Relaxed surfaces of YVO3 (Pnma)

Miller indices refer to the conventional cell with roughly a = 5.6 Å, b = 7.5 Å, c = 5.3 Å. A slab's termination, or an adsorbate's site, needn't be the most stable one. Unless it was free, the lattice is the bulk crystal's, which may come from another functional.

A (121) slab with OH added as an adsorbate (HO37V12Y12, net moment 23 μB), relaxed in r2SCAN+U with the first 19 atoms held:
62
Lattice="7.7521 0 0 -0.5794 10.7942 0 0 0 23.0151" pbc="T T F"
O 6.972 9.036 6.51
O 3.796 1.611 6.642
O -0.143 3.356 6.705
O 3.999 7.006 6.702
O 1.987 5.056 7.007
Y 1.964 2.719 7.409
Y 5.688 2.66 7.494
V 0.128 5.066 7.532
V -0.319 10.418 7.503
V 4.113 0.007 7.562
V 3.808 5.365 7.564
O 1.713 10.048 7.633
O 6.119 0.451 7.688
Y 5.842 7.707 7.78
Y 2.162 7.867 7.775
O 5.847 5.197 7.958
O 0.218 6.924 8.352
O 3.653 3.586 8.577
O 4.158 9.01 8.612
O 0.873 1.336 8.719
O 0.582 4.156 9.24
O 3.221 6.401 9.153
O 7.218 9.541 9.305
O 3.931 0.742 9.391
O 6.054 2.525 9.664
Y 6.048 0.054 9.982
O 5.853 7.261 10.222
V 3.873 7.891 10.244
Y 1.407 10.741 10.153
V 0.279 2.492 10.256
V 4.164 2.499 10.268
V -0.016 7.878 10.264
O 1.881 8.509 10.287
Y 6.317 5.035 10.36
Y 2.263 4.95 10.546
O 2.26 2.474 10.838
O 4.371 4.256 11.136
O 0.007 0.825 11.263
O 0.515 6.228 11.271
O 4.518 9.385 11.355
O 7.446 3.657 11.768
O 3.573 6.779 11.896
O 4.671 1.451 11.989
O -0.237 8.832 12.177
O 1.91 10.548 12.501
Y 5.549 7.916 12.735
Y 1.92 8.112 12.677
O 2.156 4.549 12.838
O 6.016 5.733 12.814
V 3.964 10.458 12.933
Y 2.649 2.323 12.994
V 4.182 4.979 12.963
V -0.139 10.705 12.973
V 0.241 5.324 13.093
Y 6.426 2.363 13.252
O 5.768 10.749 13.52
O 0.785 1.559 13.831
O 3.731 8.784 13.791
O 4.452 3.416 13.896
O 0.712 6.69 13.943
O 7.437 4.075 14.47
H 0.431 3.677 14.931

A (121) slab with O added as an adsorbate (O37V12Y12, net moment 22 μB), relaxed in r2SCAN+U with the first 19 atoms held:
61
Lattice="7.7521 0 0 -0.5794 10.7942 0 0 0 23.0151" pbc="T T F"
O 6.972 9.036 6.51
O 3.796 1.611 6.642
O -0.143 3.356 6.705
O 3.999 7.006 6.702
O 1.987 5.056 7.007
Y 1.964 2.719 7.409
Y 5.688 2.66 7.494
V 0.128 5.066 7.532
V -0.319 10.418 7.503
V 4.113 0.007 7.562
V 3.808 5.365 7.564
O 1.713 10.048 7.633
O 6.119 0.451 7.688
Y 5.842 7.707 7.78
Y 2.162 7.867 7.775
O 5.847 5.197 7.958
O 0.218 6.924 8.352
O 3.653 3.586 8.577
O 4.158 9.01 8.612
O 0.874 1.329 8.72
O 0.572 4.148 9.244
O 3.222 6.4 9.151
O 7.214 9.542 9.299
O 3.935 0.751 9.387
O 6.054 2.498 9.665
Y 6.035 0.042 9.949
Y 1.441 10.715 10.122
V 0.273 2.502 10.236
O 5.853 7.273 10.225
V -0.004 7.854 10.247
V 4.158 2.516 10.28
V 3.868 7.886 10.254
O 1.875 8.498 10.252
Y 6.317 5.054 10.415
Y 2.243 4.972 10.559
O 2.245 2.484 10.852
O 4.358 4.258 11.146
O 0.49 6.231 11.247
O 0.035 0.791 11.255
O 4.527 9.388 11.341
O 7.408 3.595 11.772
O 3.559 6.785 11.895
O 4.633 1.481 12.02
O -0.24 8.932 12.207
O 1.903 10.541 12.449
Y 1.875 8.041 12.736
O 2.181 4.566 12.839
O 5.959 5.762 12.818
Y 5.555 7.919 12.764
V 3.898 10.444 12.884
V -0.206 10.722 12.861
Y 2.646 2.368 13.014
V 4.16 5.007 12.975
V 0.225 5.185 13.223
Y 6.367 2.415 13.323
O 5.763 10.722 13.432
O 0.806 1.328 13.819
O 3.728 8.796 13.779
O 4.434 3.417 13.919
O 0.66 6.752 13.919
O 7.526 4.013 14.35

A (121) slab with O added as an adsorbate (O37V12Y12, net moment 22 μB), relaxed in r2SCAN+U with the first 19 atoms held:
61
Lattice="7.7521 0 0 -0.5794 10.7942 0 0 0 23.0151" pbc="T T F"
O 6.972 9.036 6.51
O 3.796 1.611 6.642
O -0.143 3.356 6.705
O 3.999 7.006 6.702
O 1.987 5.056 7.007
Y 1.964 2.719 7.409
Y 5.688 2.66 7.494
V 0.128 5.066 7.532
V -0.319 10.418 7.503
V 4.113 0.007 7.562
V 3.808 5.365 7.564
O 1.713 10.048 7.633
O 6.119 0.451 7.688
Y 5.842 7.707 7.78
Y 2.162 7.867 7.775
O 5.847 5.197 7.958
O 0.218 6.924 8.352
O 3.653 3.586 8.577
O 4.158 9.01 8.612
O 0.869 1.338 8.717
O 0.572 4.152 9.242
O 3.233 6.397 9.166
O 7.209 9.537 9.272
O 3.927 0.743 9.407
O 6.033 2.503 9.679
Y 6.072 0.063 9.933
Y 1.396 10.723 10.147
O 5.846 7.274 10.241
V -0.005 7.867 10.219
O 1.886 8.502 10.23
V 0.27 2.493 10.261
V 4.137 2.508 10.294
V 3.862 7.88 10.258
Y 6.316 5.048 10.396
Y 2.227 4.964 10.565
O 2.248 2.494 10.872
O 4.35 4.266 11.139
O 0.004 0.816 11.236
O 0.504 6.25 11.237
O 4.545 9.411 11.362
O 7.423 3.631 11.775
O 3.582 6.857 11.942
O -0.238 8.887 12.037
O 4.607 1.377 12.073
O 1.897 10.535 12.466
Y 5.691 7.896 12.719
Y 1.807 8.055 12.684
O 5.963 5.757 12.782
V 3.973 10.421 12.836
O 2.176 4.621 12.859
V -0.134 10.709 12.932
V 4.162 5.003 12.973
Y 2.58 2.396 13.06
V 0.178 5.223 13.214
Y 6.448 2.398 13.326
O 5.752 10.702 13.451
O 0.76 1.504 13.838
O 3.688 8.967 13.773
O 4.446 3.414 13.884
O 0.527 6.856 13.89
O 7.48 4.099 14.367

A (121) slab with O added as an adsorbate (O37V12Y12, net moment 22 μB), relaxed in r2SCAN+U with the first 19 atoms held:
61
Lattice="7.7521 0 0 -0.5794 10.7942 0 0 0 23.0151" pbc="T T F"
O 6.972 9.036 6.51
O 3.796 1.611 6.642
O -0.143 3.356 6.705
O 3.999 7.006 6.702
O 1.987 5.056 7.007
Y 1.964 2.719 7.409
Y 5.688 2.66 7.494
V 0.128 5.066 7.532
V -0.319 10.418 7.503
V 4.113 0.007 7.562
V 3.808 5.365 7.564
O 1.713 10.048 7.633
O 6.119 0.451 7.688
Y 5.842 7.707 7.78
Y 2.162 7.867 7.775
O 5.847 5.197 7.958
O 0.218 6.924 8.352
O 3.653 3.586 8.577
O 4.158 9.01 8.612
O 0.877 1.337 8.721
O 3.221 6.405 9.15
O 0.579 4.147 9.236
O 7.219 9.542 9.301
O 3.931 0.743 9.399
O 6.052 2.52 9.669
Y 6.051 0.049 9.975
O 5.85 7.266 10.213
V 3.873 7.895 10.245
Y 1.407 10.736 10.156
V 0.278 2.483 10.259
V 4.163 2.502 10.279
V -0.013 7.868 10.262
O 1.884 8.509 10.288
Y 6.337 5.047 10.367
Y 2.25 4.961 10.523
O 2.259 2.481 10.859
O 4.363 4.269 11.127
O 0.512 6.226 11.244
O 0.006 0.814 11.255
O 4.52 9.387 11.354
O 7.438 3.642 11.771
O 3.574 6.769 11.898
O 4.661 1.473 12.03
O -0.233 8.821 12.178
O 1.905 10.55 12.502
Y 5.554 7.927 12.737
Y 1.903 8.083 12.68
O 2.089 4.57 12.828
O 6.04 5.742 12.777
V 4.225 5.009 12.926
V 3.947 10.453 12.93
Y 2.633 2.334 13.021
V -0.144 10.695 12.965
V 0.282 5.191 13.177
Y 6.436 2.364 13.281
O 5.762 10.732 13.513
O 0.766 1.55 13.807
O 3.72 8.776 13.784
O 4.446 3.473 13.895
O 0.709 6.641 13.93
O 7.507 4.163 14.346

A (121) slab with O2H added as an adsorbate (HO38V12Y12, net moment 23 μB), relaxed in r2SCAN+U with the first 19 atoms held:
63
Lattice="7.7521 0 0 -0.5794 10.7942 0 0 0 23.0151" pbc="T T F"
O 6.972 9.036 6.51
O 3.796 1.611 6.642
O -0.143 3.356 6.705
O 3.999 7.006 6.702
O 1.987 5.056 7.007
Y 1.964 2.719 7.409
Y 5.688 2.66 7.494
V 0.128 5.066 7.532
V -0.319 10.418 7.503
V 4.113 0.007 7.562
V 3.808 5.365 7.564
O 1.713 10.048 7.633
O 6.119 0.451 7.688
Y 5.842 7.707 7.78
Y 2.162 7.867 7.775
O 5.847 5.197 7.958
O 0.218 6.924 8.352
O 3.653 3.586 8.577
O 4.158 9.01 8.612
O 0.879 1.342 8.724
O 3.229 6.406 9.146
O 0.574 4.151 9.245
O 7.216 9.536 9.297
O 3.93 0.743 9.406
O 6.044 2.517 9.675
Y 6.048 0.042 9.962
O 5.852 7.255 10.203
V 3.877 7.894 10.241
Y 1.408 10.739 10.16
V 0.274 2.484 10.272
V 4.15 2.498 10.304
Y 6.325 5.031 10.348
V -0.021 7.873 10.258
O 1.878 8.502 10.275
Y 2.279 4.945 10.511
O 2.254 2.48 10.887
O 4.387 4.272 11.131
O -0.01 0.806 11.239
O 0.519 6.222 11.258
O 4.5 9.397 11.349
O 7.433 3.645 11.795
O 3.601 6.798 11.891
O 4.605 1.502 12.08
O -0.251 8.795 12.167
O 1.88 10.505 12.489
Y 1.922 8.112 12.67
O 2.175 4.615 12.771
O 6.048 5.755 12.84
Y 5.519 7.954 12.756
V 4.22 5.017 12.944
V 3.909 10.479 12.911
V -0.165 10.673 12.937
Y 2.558 2.439 13.103
V 0.273 5.346 13.056
Y 6.412 2.345 13.284
O 5.738 10.718 13.482
O 0.717 1.512 13.782
O 3.704 8.792 13.796
O 4.461 3.497 13.94
O 0.757 6.674 13.969
O -0.167 4.107 14.489
O 1.05 3.726 15.206
H 1.32 4.593 15.545

A (121) slab with O2H added as an adsorbate (HO38V12Y12, net moment 23 μB), relaxed in r2SCAN+U with the first 19 atoms held:
63
Lattice="7.7521 0 0 -0.5794 10.7942 0 0 0 23.0151" pbc="T T F"
O 6.972 9.036 6.51
O 3.796 1.611 6.642
O -0.143 3.356 6.705
O 3.999 7.006 6.702
O 1.987 5.056 7.007
Y 1.964 2.719 7.409
Y 5.688 2.66 7.494
V 0.128 5.066 7.532
V -0.319 10.418 7.503
V 4.113 0.007 7.562
V 3.808 5.365 7.564
O 1.713 10.048 7.633
O 6.119 0.451 7.688
Y 5.842 7.707 7.78
Y 2.162 7.867 7.775
O 5.847 5.197 7.958
O 0.218 6.924 8.352
O 3.653 3.586 8.577
O 4.158 9.01 8.612
O 0.873 1.339 8.716
O 3.226 6.407 9.149
O 0.57 4.152 9.245
O 7.212 9.533 9.297
O 3.935 0.745 9.4
O 6.05 2.523 9.666
Y 6.053 0.052 9.972
Y 1.409 10.74 10.147
O 5.851 7.252 10.223
V 3.878 7.894 10.243
V 0.271 2.485 10.27
V 4.165 2.505 10.286
V -0.022 7.877 10.264
O 1.88 8.502 10.282
Y 6.322 5.024 10.354
Y 2.263 4.951 10.521
O 2.257 2.483 10.847
O 4.373 4.277 11.127
O 0.021 0.802 11.242
O 0.497 6.221 11.266
O 4.518 9.393 11.353
O 7.419 3.632 11.79
O 3.591 6.796 11.901
O 4.665 1.495 12.036
O -0.246 8.816 12.171
O 1.911 10.538 12.476
Y 5.533 7.927 12.748
Y 1.938 8.145 12.671
O 2.151 4.593 12.787
V 4.179 4.999 12.949
O 6.037 5.726 12.879
V 3.952 10.492 12.911
Y 2.587 2.373 13.022
V -0.159 10.688 12.955
V 0.262 5.374 13.085
Y 6.432 2.387 13.341
O 5.755 10.772 13.515
O 0.775 1.491 13.845
O 3.736 8.807 13.794
O 4.39 3.448 13.899
O 0.742 6.726 13.946
O 0.124 4.028 14.444
O 6.723 3.867 15.353
H 7.199 3.6 16.152

A (121) slab with O2H added as an adsorbate (HO38V12Y12, net moment 23 μB), relaxed in r2SCAN+U with the first 19 atoms held:
63
Lattice="7.7521 0 0 -0.5794 10.7942 0 0 0 23.0151" pbc="T T F"
O 6.972 9.036 6.51
O 3.796 1.611 6.642
O -0.143 3.356 6.705
O 3.999 7.006 6.702
O 1.987 5.056 7.007
Y 1.964 2.719 7.409
Y 5.688 2.66 7.494
V 0.128 5.066 7.532
V -0.319 10.418 7.503
V 4.113 0.007 7.562
V 3.808 5.365 7.564
O 1.713 10.048 7.633
O 6.119 0.451 7.688
Y 5.842 7.707 7.78
Y 2.162 7.867 7.775
O 5.847 5.197 7.958
O 0.218 6.924 8.352
O 3.653 3.586 8.577
O 4.158 9.01 8.612
O 0.874 1.336 8.722
O 3.226 6.406 9.149
O 0.578 4.152 9.24
O 7.218 9.541 9.305
O 3.929 0.74 9.393
O 6.05 2.518 9.667
Y 6.046 0.049 9.977
O 5.855 7.259 10.221
V 3.876 7.894 10.246
Y 1.407 10.741 10.158
V 0.277 2.489 10.259
V 4.158 2.498 10.272
V -0.015 7.875 10.263
O 1.882 8.511 10.287
Y 6.324 5.035 10.367
Y 2.268 4.952 10.527
O 2.257 2.472 10.849
O 4.376 4.258 11.131
O -0.002 0.824 11.268
O 0.524 6.228 11.267
O 4.518 9.386 11.356
O 7.44 3.643 11.775
O 3.585 6.783 11.895
O 4.641 1.451 12
O -0.247 8.826 12.174
O 1.891 10.537 12.509
Y 5.541 7.911 12.746
Y 1.914 8.099 12.679
O 2.162 4.571 12.799
O 6.024 5.723 12.824
V 3.934 10.45 12.929
Y 2.622 2.363 13.02
V 4.188 4.99 12.953
V -0.16 10.678 12.964
V 0.271 5.319 13.105
Y 6.388 2.345 13.226
O 5.75 10.737 13.504
O 0.75 1.538 13.848
O 3.72 8.778 13.789
O 4.455 3.419 13.883
O 0.698 6.705 13.948
O 7.474 4.089 14.471
H 0.806 2.69 15.1
O 0.798 3.651 15.341

A (121) slab with OH added as an adsorbate (HO37V12Y12, net moment 23 μB), relaxed in r2SCAN+U with the first 19 atoms held:
62
Lattice="7.7521 0 0 -0.5794 10.7942 0 0 0 23.0151" pbc="T T F"
O 6.972 9.036 6.51
O 3.796 1.611 6.642
O -0.143 3.356 6.705
O 3.999 7.006 6.702
O 1.987 5.056 7.007
Y 1.964 2.719 7.409
Y 5.688 2.66 7.494
V 0.128 5.066 7.532
V -0.319 10.418 7.503
V 4.113 0.007 7.562
V 3.808 5.365 7.564
O 1.713 10.048 7.633
O 6.119 0.451 7.688
Y 5.842 7.707 7.78
Y 2.162 7.867 7.775
O 5.847 5.197 7.958
O 0.218 6.924 8.352
O 3.653 3.586 8.577
O 4.158 9.01 8.612
O 0.872 1.332 8.735
O 0.592 4.145 9.237
O 3.232 6.4 9.159
O 7.206 9.541 9.288
O 3.926 0.743 9.38
O 6.064 2.527 9.66
Y 6.047 0.045 9.983
V 4.165 2.497 10.234
V 0.011 7.896 10.248
Y 1.403 10.724 10.168
V 0.289 2.485 10.255
Y 6.334 5.044 10.345
O 5.852 7.264 10.258
V 3.848 7.89 10.279
O 1.881 8.512 10.251
Y 2.274 4.958 10.541
O 2.274 2.48 10.832
O 4.392 4.252 11.126
O 0.495 6.219 11.209
O -0.014 0.836 11.315
O 4.518 9.391 11.36
O 7.448 3.635 11.79
O 4.708 1.393 11.909
O 3.556 6.796 11.949
O -0.213 8.959 12.044
O 1.951 10.64 12.483
Y 5.617 7.923 12.692
O 2.201 4.512 12.833
V 4.198 5.006 12.937
O 6.019 5.735 12.866
Y 1.832 8.153 12.919
Y 2.722 2.309 12.965
V 0.295 5.331 13.004
V 3.976 10.406 12.959
Y 6.354 2.242 13.07
V -0.047 10.682 13.096
O 5.804 10.699 13.506
O 0.757 1.526 13.764
O 4.55 3.361 13.833
O 3.801 8.8 13.824
O 0.726 6.683 14.033
O 0.652 9.573 14.491
H 0.081 9.22 15.179

A (121) slab with OH added as an adsorbate (HO37V12Y12, net moment 23 μB), relaxed in r2SCAN+U with the first 19 atoms held:
62
Lattice="7.7521 0 0 -0.5794 10.7942 0 0 0 23.0151" pbc="T T F"
O 6.972 9.036 6.51
O 3.796 1.611 6.642
O -0.143 3.356 6.705
O 3.999 7.006 6.702
O 1.987 5.056 7.007
Y 1.964 2.719 7.409
Y 5.688 2.66 7.494
V 0.128 5.066 7.532
V -0.319 10.418 7.503
V 4.113 0.007 7.562
V 3.808 5.365 7.564
O 1.713 10.048 7.633
O 6.119 0.451 7.688
Y 5.842 7.707 7.78
Y 2.162 7.867 7.775
O 5.847 5.197 7.958
O 0.218 6.924 8.352
O 3.653 3.586 8.577
O 4.158 9.01 8.612
O 0.868 1.329 8.732
O 0.597 4.139 9.225
O 3.238 6.401 9.17
O 7.203 9.538 9.281
O 3.931 0.743 9.387
O 6.056 2.526 9.664
Y 6.069 0.066 9.962
V 0.015 7.888 10.233
O 1.884 8.513 10.244
Y 1.404 10.728 10.182
V 0.286 2.482 10.258
V 4.158 2.492 10.258
Y 6.33 5.032 10.338
O 5.844 7.259 10.275
V 3.843 7.886 10.283
Y 2.265 4.941 10.532
O 2.271 2.481 10.842
O 4.383 4.259 11.123
O 0.497 6.217 11.192
O -0.016 0.841 11.312
O 4.536 9.413 11.377
O 7.457 3.653 11.763
O 4.72 1.366 11.93
O 3.578 6.854 11.984
O -0.244 8.906 12.025
O 2.001 10.652 12.444
Y 5.679 7.858 12.657
O 2.196 4.54 12.82
V 4.183 4.988 12.945
O 6.021 5.7 12.856
Y 1.772 8.2 12.893
V 4.053 10.41 12.905
Y 2.649 2.3 13.007
V 0.307 5.33 12.986
Y 6.391 2.287 13.112
V -0.034 10.711 13.098
O 6.27 0.03 13.554
O 0.716 1.685 13.803
O 4.516 3.371 13.842
O 3.763 8.939 13.797
O 0.674 6.713 14.007
O 0.681 9.569 14.485
H 0.168 9.191 15.203

A (121) slab with O added as an adsorbate (O37V12Y12, net moment 22 μB), relaxed in r2SCAN+U with the first 19 atoms held:
61
Lattice="7.7521 0 0 -0.5794 10.7942 0 0 0 23.0151" pbc="T T F"
O 6.972 9.036 6.51
O 3.796 1.611 6.642
O -0.143 3.356 6.705
O 3.999 7.006 6.702
O 1.987 5.056 7.007
Y 1.964 2.719 7.409
Y 5.688 2.66 7.494
V 0.128 5.066 7.532
V -0.319 10.418 7.503
V 4.113 0.007 7.562
V 3.808 5.365 7.564
O 1.713 10.048 7.633
O 6.119 0.451 7.688
Y 5.842 7.707 7.78
Y 2.162 7.867 7.775
O 5.847 5.197 7.958
O 0.218 6.924 8.352
O 3.653 3.586 8.577
O 4.158 9.01 8.612
O 0.869 1.351 8.737
O 3.235 6.409 9.148
O 0.58 4.171 9.263
O 7.216 9.546 9.294
O 3.927 0.735 9.383
O 6.069 2.549 9.664
Y 6.05 0.048 10.012
V 4.171 2.471 10.243
O 5.858 7.245 10.214
V -0.007 7.91 10.237
Y 1.387 10.734 10.205
V 0.292 2.476 10.268
Y 6.309 5.032 10.315
V 3.855 7.892 10.285
O 1.875 8.509 10.297
Y 2.333 4.93 10.488
O 2.279 2.47 10.834
O 4.402 4.249 11.1
O 0.542 6.229 11.242
O -0.002 0.86 11.299
O 4.521 9.377 11.366
O 4.727 1.377 11.893
O 7.467 3.672 11.863
O 3.559 6.783 11.939
O -0.257 8.854 12.048
O 1.941 10.645 12.471
Y 5.583 7.938 12.746
O 2.176 4.515 12.767
V 0.338 5.318 12.849
O 6.055 5.737 12.794
V 4.234 4.978 12.91
Y 1.813 8.164 12.886
Y 2.642 2.275 12.993
V 3.957 10.422 12.952
Y 6.393 2.165 13.122
V -0.024 10.555 13.28
O 5.764 10.737 13.547
O 0.729 1.593 13.82
O 4.529 3.371 13.812
O 3.738 8.797 13.809
O 0.723 6.481 13.984
O 0.525 9.503 14.422

A (121) slab with O2H added as an adsorbate (HO38V12Y12, net moment 23 μB), relaxed in r2SCAN+U with the first 19 atoms held:
63
Lattice="7.7521 0 0 -0.5794 10.7942 0 0 0 23.0151" pbc="T T F"
O 6.972 9.036 6.51
O 3.796 1.611 6.642
O -0.143 3.356 6.705
O 3.999 7.006 6.702
O 1.987 5.056 7.007
Y 1.964 2.719 7.409
Y 5.688 2.66 7.494
V 0.128 5.066 7.532
V -0.319 10.418 7.503
V 4.113 0.007 7.562
V 3.808 5.365 7.564
O 1.713 10.048 7.633
O 6.119 0.451 7.688
Y 5.842 7.707 7.78
Y 2.162 7.867 7.775
O 5.847 5.197 7.958
O 0.218 6.924 8.352
O 3.653 3.586 8.577
O 4.158 9.01 8.612
O 0.873 1.335 8.735
O 0.584 4.151 9.241
O 3.234 6.402 9.157
O 7.215 9.548 9.29
O 3.914 0.734 9.387
O 6.051 2.516 9.666
Y 6.041 0.038 9.981
V 4.148 2.491 10.237
O 5.862 7.263 10.229
V 0.002 7.9 10.246
Y 1.383 10.73 10.195
V 0.277 2.485 10.255
Y 6.328 5.051 10.339
V 3.875 7.888 10.278
O 1.89 8.517 10.277
Y 2.278 4.953 10.53
O 2.257 2.476 10.841
O 4.394 4.249 11.128
O 0.51 6.231 11.216
O -0.017 0.834 11.297
O 4.527 9.379 11.371
O 7.436 3.646 11.791
O 4.626 1.413 11.925
O 3.572 6.777 11.93
O -0.213 8.956 12.055
O 1.904 10.591 12.565
O 2.188 4.52 12.823
Y 5.646 7.96 12.783
Y 1.881 8.116 12.788
V 4.197 5.017 12.934
O 6.022 5.748 12.884
V 3.904 10.407 12.944
Y 2.675 2.322 12.984
V 0.29 5.326 12.993
Y 6.299 2.269 13.06
V -0.163 10.687 13.127
O 5.717 10.774 13.438
O 0.714 1.54 13.764
O 4.518 3.38 13.847
O 3.799 8.781 13.806
O 0.748 6.69 14.019
O -0.216 9.603 14.657
O 1.086 9.037 14.985
H 0.828 8.099 15.146

A (121) slab with O2H added as an adsorbate (HO38V12Y12, net moment 23 μB), relaxed in r2SCAN+U with the first 19 atoms held:
63
Lattice="7.7521 0 0 -0.5794 10.7942 0 0 0 23.0151" pbc="T T F"
O 6.972 9.036 6.51
O 3.796 1.611 6.642
O -0.143 3.356 6.705
O 3.999 7.006 6.702
O 1.987 5.056 7.007
Y 1.964 2.719 7.409
Y 5.688 2.66 7.494
V 0.128 5.066 7.532
V -0.319 10.418 7.503
V 4.113 0.007 7.562
V 3.808 5.365 7.564
O 1.713 10.048 7.633
O 6.119 0.451 7.688
Y 5.842 7.707 7.78
Y 2.162 7.867 7.775
O 5.847 5.197 7.958
O 0.218 6.924 8.352
O 3.653 3.586 8.577
O 4.158 9.01 8.612
O 0.869 1.331 8.741
O 0.584 4.144 9.237
O 3.239 6.406 9.163
O 7.212 9.548 9.28
O 3.917 0.735 9.388
O 6.052 2.512 9.665
Y 6.037 0.029 9.971
V 4.15 2.497 10.238
O 5.856 7.265 10.217
V 0.001 7.896 10.236
Y 1.391 10.72 10.185
V 0.277 2.488 10.254
Y 6.328 5.06 10.339
V 3.87 7.893 10.296
O 1.887 8.515 10.271
Y 2.272 4.958 10.528
O 2.257 2.471 10.832
O 4.399 4.259 11.132
O 0.497 6.228 11.209
O -0.036 0.825 11.314
O 4.535 9.392 11.389
O 7.441 3.644 11.784
O 4.625 1.431 11.931
O 3.556 6.806 11.957
O -0.235 8.969 11.982
O 1.889 10.611 12.552
O 2.203 4.507 12.791
Y 5.651 7.985 12.812
V 4.187 5.046 12.936
O 6.024 5.779 12.902
Y 1.83 8.127 12.86
V 3.902 10.436 12.95
Y 2.685 2.341 12.978
V 0.302 5.327 13.001
Y 6.28 2.312 13.076
V -0.164 10.721 13.056
O 6.283 0.055 13.529
O 0.721 1.527 13.756
O 3.755 8.826 13.84
O 4.507 3.404 13.857
O 0.877 6.6 14.03
O -0.124 9.186 14.261
O -0.172 9.752 15.597
H 6.646 10.011 15.646

A (121) slab with O2H added as an adsorbate (HO38V12Y12, net moment 23 μB), relaxed in r2SCAN+U with the first 19 atoms held:
63
Lattice="7.7521 0 0 -0.5794 10.7942 0 0 0 23.0151" pbc="T T F"
O 6.972 9.036 6.51
O 3.796 1.611 6.642
O -0.143 3.356 6.705
O 3.999 7.006 6.702
O 1.987 5.056 7.007
Y 1.964 2.719 7.409
Y 5.688 2.66 7.494
V 0.128 5.066 7.532
V -0.319 10.418 7.503
V 4.113 0.007 7.562
V 3.808 5.365 7.564
O 1.713 10.048 7.633
O 6.119 0.451 7.688
Y 5.842 7.707 7.78
Y 2.162 7.867 7.775
O 5.847 5.197 7.958
O 0.218 6.924 8.352
O 3.653 3.586 8.577
O 4.158 9.01 8.612
O 0.867 1.337 8.733
O 0.587 4.146 9.233
O 3.24 6.405 9.171
O 7.209 9.546 9.277
O 3.926 0.743 9.39
O 6.051 2.518 9.67
Y 6.062 0.056 9.961
O 5.843 7.256 10.216
V -0.012 7.89 10.226
Y 1.394 10.732 10.184
V 0.279 2.486 10.261
V 4.15 2.496 10.261
Y 6.331 5.05 10.332
V 3.86 7.882 10.291
O 1.884 8.515 10.27
Y 2.271 4.942 10.527
O 2.264 2.485 10.842
O 4.397 4.27 11.125
O 0.509 6.229 11.208
O -0.016 0.837 11.301
O 4.517 9.415 11.391
O 7.447 3.661 11.78
O 4.661 1.381 11.94
O 3.587 6.85 11.991
O -0.282 8.89 11.989
O 1.94 10.645 12.479
O 2.198 4.529 12.799
Y 5.661 7.943 12.794
Y 1.776 8.177 12.787
V 4.199 5.012 12.946
O 6.043 5.751 12.915
V 3.992 10.428 12.897
Y 2.609 2.315 13.018
V 0.318 5.315 12.983
Y 6.35 2.292 13.116
V -0.102 10.696 13.092
O 6.222 0.03 13.514
O 0.668 1.669 13.813
O 4.501 3.386 13.841
O 3.666 8.977 13.8
O 0.831 6.659 14.039
O 0.382 9.412 14.429
H -0.156 7.639 14.766
O 7.035 8.485 14.776

A (121) slab with O2H added as an adsorbate (HO38V12Y12, net moment 23 μB), relaxed in r2SCAN+U with the first 19 atoms held:
63
Lattice="7.7521 0 0 -0.5794 10.7942 0 0 0 23.0151" pbc="T T F"
O 6.972 9.036 6.51
O 3.796 1.611 6.642
O -0.143 3.356 6.705
O 3.999 7.006 6.702
O 1.987 5.056 7.007
Y 1.964 2.719 7.409
Y 5.688 2.66 7.494
V 0.128 5.066 7.532
V -0.319 10.418 7.503
V 4.113 0.007 7.562
V 3.808 5.365 7.564
O 1.713 10.048 7.633
O 6.119 0.451 7.688
Y 5.842 7.707 7.78
Y 2.162 7.867 7.775
O 5.847 5.197 7.958
O 0.218 6.924 8.352
O 3.653 3.586 8.577
O 4.158 9.01 8.612
O 0.872 1.339 8.737
O 0.584 4.154 9.246
O 3.233 6.403 9.16
O 7.212 9.548 9.282
O 3.921 0.742 9.383
O 6.057 2.522 9.666
Y 6.04 0.032 9.983
V 4.157 2.498 10.239
O 5.853 7.258 10.201
V -0.015 7.901 10.243
Y 1.394 10.727 10.173
V 0.282 2.488 10.258
Y 6.333 5.056 10.334
V 3.868 7.887 10.286
O 1.88 8.514 10.279
Y 2.281 4.959 10.537
O 2.265 2.481 10.838
O 4.404 4.262 11.127
O 0.505 6.233 11.223
O -0.018 0.834 11.302
O 4.506 9.39 11.374
O 7.44 3.644 11.807
O 4.647 1.408 11.919
O 3.565 6.788 11.952
O -0.255 8.959 12.007
O 1.897 10.619 12.518
O 2.196 4.506 12.817
Y 5.597 7.994 12.829
Y 1.843 8.135 12.806
V 4.213 5.018 12.941
O 6.038 5.771 12.924
V 3.906 10.428 12.95
Y 2.671 2.318 12.982
V 0.3 5.315 12.99
Y 6.316 2.242 13.071
V -0.126 10.655 13.084
O 5.744 10.727 13.468
O 0.702 1.509 13.768
O 4.527 3.372 13.836
O 3.707 8.834 13.829
O 0.84 6.652 14.053
O 0.363 9.415 14.438
H -0.116 7.613 14.718
O 7.057 8.464 14.768
